Relaxed structures from a DFT study of Zn at the (10-13)[1-210] symmetric tilt grain boundary in hcp Ru

They can include metastable forms and reference structures, such as a clean host or a free molecule. Learned potentials proposed many of the starting structures, and made any amorphous part.

A bicrystal and its third vector (Ru131Zn), relaxed in r2SCAN:
132
Lattice="8.1123 0 0 4.0562 8.2173 -0.0035 -0.0001 -0.0115 26.9546" pbc="T T T"
Ru 2.028 3.549 -0.002
Ru 4.732 3.549 -0.002
Ru 7.436 3.55 -0.004
Ru 4.733 7.322 -0.001
Ru 7.436 7.321 0
Ru 10.14 7.322 -0.001
Ru 2.028 1.07 1.258
Ru 4.732 1.07 1.258
Ru 7.436 1.071 1.259
Ru 3.38 5.482 1.337
Ru 6.085 5.486 1.334
Ru 8.787 5.486 1.334
Ru 3.38 3.082 2.324
Ru 6.083 3.08 2.326
Ru 8.789 3.08 2.326
Ru 4.731 7.541 2.619
Ru 7.436 7.541 2.621
Ru 10.141 7.541 2.618
Ru 4.731 5.1 3.573
Ru 7.436 5.099 3.577
Ru 10.142 5.1 3.573
Ru 2.029 1.348 3.84
Ru 4.731 1.348 3.84
Ru 7.436 1.345 3.844
Ru 6.083 7.103 4.819
Ru 8.79 7.103 4.819
Ru 11.492 7.102 4.822
Ru 3.38 3.326 5.019
Ru 6.085 3.34 4.999
Ru 8.788 3.34 4.999
Ru 0.676 0.888 6.041
Ru 3.38 0.887 6.04
Ru 6.084 0.888 6.041
Ru 4.733 5.331 6.228
Ru 7.436 5.328 6.232
Ru 10.14 5.331 6.228
Ru 2.028 2.894 7.249
Ru 4.732 2.894 7.249
Ru 7.436 2.888 7.244
Ru 6.082 7.327 7.438
Ru 8.79 7.327 7.438
Ru 11.492 7.321 7.456
Ru 3.38 4.878 8.48
Ru 6.086 4.885 8.473
Ru 8.786 4.885 8.473
Ru 0.677 1.115 8.654
Ru 3.38 1.114 8.673
Ru 6.083 1.115 8.654
Ru 4.742 6.877 9.641
Ru 7.436 6.9 9.647
Ru 10.131 6.876 9.641
Ru 2.016 3.133 9.897
Ru 4.744 3.133 9.897
Ru 7.436 3.12 9.911
Ru 2.022 0.69 10.842
Ru 4.738 0.69 10.842
Ru 7.436 0.681 10.851
Ru 6.064 5.107 11.136
Ru 8.808 5.107 11.136
Ru 3.38 5.121 11.158
Ru 6.085 2.719 12.15
Ru 8.787 2.719 12.15
Ru 3.38 2.699 12.15
Ru 4.684 7.132 12.22
Zn 7.436 7.077 12.244
Ru 10.189 7.133 12.219
Ru 2.015 0.89 13.489
Ru 4.745 0.89 13.489
Ru 7.436 0.88 13.474
Ru 7.436 4.64 13.515
Ru 4.732 4.656 13.476
Ru 10.141 4.656 13.476
Ru 4.735 7.124 14.731
Ru 10.137 7.124 14.731
Ru 3.38 2.707 14.806
Ru 6.077 2.704 14.801
Ru 8.796 2.704 14.801
Ru 7.436 7.12 14.76
Ru 3.38 5.109 15.804
Ru 6.084 5.111 15.799
Ru 8.788 5.111 15.799
Ru 2.023 0.658 16.092
Ru 4.737 0.658 16.092
Ru 7.436 0.655 16.097
Ru 7.436 3.095 17.046
Ru 2.03 3.097 17.057
Ru 4.73 3.097 17.057
Ru 4.729 6.855 17.319
Ru 7.436 6.854 17.302
Ru 10.143 6.855 17.319
Ru 0.678 1.094 18.294
Ru 3.38 1.098 18.294
Ru 6.082 1.094 18.294
Ru 3.38 4.861 18.483
Ru 6.087 4.859 18.476
Ru 8.785 4.859 18.476
Ru 6.086 7.301 19.506
Ru 8.786 7.301 19.506
Ru 11.492 7.304 19.509
Ru 2.027 2.867 19.706
Ru 4.733 2.867 19.706
Ru 7.436 2.869 19.709
Ru 4.733 5.308 20.726
Ru 7.436 5.307 20.724
Ru 10.139 5.308 20.726
Ru 0.675 0.871 20.922
Ru 3.38 0.871 20.92
Ru 6.085 0.871 20.922
Ru 3.38 3.316 21.954
Ru 6.084 3.315 21.953
Ru 8.788 3.315 21.953
Ru 6.084 7.079 22.132
Ru 8.789 7.079 22.132
Ru 11.492 7.08 22.134
Ru 2.028 1.319 23.113
Ru 4.732 1.319 23.113
Ru 7.436 1.321 23.114
Ru 4.733 5.075 23.377
Ru 7.436 5.076 23.379
Ru 10.139 5.076 23.377
Ru 4.732 7.518 24.336
Ru 7.436 7.518 24.334
Ru 10.14 7.518 24.336
Ru 3.38 3.057 24.628
Ru 6.084 3.059 24.63
Ru 8.788 3.059 24.63
Ru 3.38 5.46 25.623
Ru 6.083 5.462 25.623
Ru 8.789 5.462 25.623
Ru 2.029 1.047 25.698
Ru 4.731 1.047 25.698
Ru 7.436 1.047 25.698

A bicrystal and its third vector (Ru87Zn), relaxed in r2SCAN:
88
Lattice="5.4082 0 -0.0004 1.352 8.2173 -0.0026 -0.002 -0.0083 26.9502" pbc="T T T"
Ru 2.029 3.549 -0.002
Ru 4.731 3.548 0
Ru 2.032 7.322 0.001
Ru 4.731 7.321 0.002
Ru 2.029 1.071 1.258
Ru 4.734 1.073 1.258
Ru 3.38 5.483 1.337
Ru 6.086 5.487 1.333
Ru 0.677 3.082 2.33
Ru 3.381 3.084 2.326
Ru 2.027 7.542 2.62
Ru 4.733 7.543 2.621
Ru 2.031 5.1 3.574
Ru 4.733 5.102 3.572
Ru 2.029 1.35 3.842
Ru 4.733 1.348 3.841
Ru 3.38 7.103 4.82
Ru 6.087 7.103 4.82
Ru 0.677 3.342 4.999
Ru 3.381 3.329 5.017
Ru 0.677 0.886 6.049
Ru 3.38 0.887 6.04
Ru 2.029 5.332 6.228
Ru 4.731 5.332 6.229
Ru 4.733 2.892 7.246
Ru 2.03 2.896 7.252
Ru 3.376 7.327 7.444
Ru 6.089 7.326 7.444
Ru 3.383 4.881 8.479
Ru 6.084 4.889 8.468
Ru 0.674 1.116 8.657
Ru 3.383 1.113 8.669
Ru 2.032 6.88 9.645
Ru 4.731 6.896 9.642
Ru 2.027 3.15 9.912
Ru 4.734 3.121 9.896
Ru 2.034 0.699 10.843
Ru 4.731 0.685 10.843
Ru 3.357 5.095 11.138
Ru 6.106 5.106 11.131
Ru 0.675 2.724 12.151
Ru 3.378 2.694 12.155
Ru 2.038 7.137 12.217
Zn 4.737 7.074 12.246
Ru 1.997 0.899 13.493
Ru 4.758 0.9 13.492
Ru 4.73 4.644 13.514
Ru 2.026 4.67 13.459
Ru 2.021 7.133 14.729
Ru 0.676 2.703 14.794
Ru 3.373 2.713 14.802
Ru 4.727 7.124 14.761
Ru 3.376 5.112 15.796
Ru 6.081 5.118 15.798
Ru 2.022 0.661 16.096
Ru 4.73 0.669 16.092
Ru 2.026 3.101 17.052
Ru 4.726 3.107 17.053
Ru 2.025 6.866 17.318
Ru 4.728 6.863 17.302
Ru 0.671 1.101 18.29
Ru 3.377 1.107 18.295
Ru 3.379 4.868 18.48
Ru 6.078 4.866 18.474
Ru 3.378 7.308 19.504
Ru 6.079 7.307 19.504
Ru 2.024 2.875 19.706
Ru 4.729 2.877 19.706
Ru 2.024 5.315 20.722
Ru 4.729 5.317 20.726
Ru 0.673 0.88 20.92
Ru 3.377 0.878 20.918
Ru 0.672 3.322 21.951
Ru 3.376 3.324 21.954
Ru 3.377 7.088 22.133
Ru 6.082 7.086 22.13
Ru 2.025 1.325 23.11
Ru 4.729 1.327 23.112
Ru 2.023 5.082 23.376
Ru 4.73 5.082 23.376
Ru 2.024 7.524 24.332
Ru 4.729 7.525 24.333
Ru 0.673 3.067 24.626
Ru 3.377 3.066 24.626
Ru 3.377 5.468 25.622
Ru 6.081 5.469 25.622
Ru 2.024 1.055 25.696
Ru 4.73 1.056 25.698

A bicrystal and its third vector (Ru43Zn), relaxed in r2SCAN:
44
Lattice="2.7041 0 0 -1.3521 8.2173 -0.008 0 -0.0262 26.9312" pbc="T T T"
Ru 2.028 3.551 -0.005
Ru -0.676 7.326 0.002
Ru 2.028 1.075 1.261
Ru 0.676 5.487 1.336
Ru 0.676 3.088 2.329
Ru -0.676 7.546 2.621
Ru -0.676 5.107 3.569
Ru 2.028 1.357 3.841
Ru 0.676 7.108 4.823
Ru 0.676 3.339 5.01
Ru 0.676 0.884 6.051
Ru -0.676 5.334 6.225
Ru 2.028 2.899 7.251
Ru 0.676 7.327 7.45
Ru 0.676 4.893 8.468
Ru 0.676 1.115 8.657
Ru -0.676 6.91 9.655
Ru 2.028 3.152 9.9
Ru 2.028 0.713 10.82
Ru 0.676 5.074 11.118
Ru 0.676 2.683 12.148
Zn -0.676 7.072 12.232
Ru 2.028 0.862 13.48
Ru -0.676 4.631 13.479
Ru -0.676 7.092 14.744
Ru 0.676 2.662 14.774
Ru 0.676 5.072 15.774
Ru 2.028 0.631 16.076
Ru 2.028 3.067 17.033
Ru -0.676 6.829 17.29
Ru 0.676 1.068 18.27
Ru 0.676 4.831 18.458
Ru 0.676 7.27 19.485
Ru 2.028 2.842 19.688
Ru -0.676 5.283 20.706
Ru 0.676 0.846 20.902
Ru 0.676 3.289 21.935
Ru 0.676 7.052 22.11
Ru 2.028 1.29 23.092
Ru -0.676 5.047 23.357
Ru -0.676 7.492 24.313
Ru 0.676 3.033 24.607
Ru 0.676 5.436 25.603
Ru 2.029 1.021 25.679
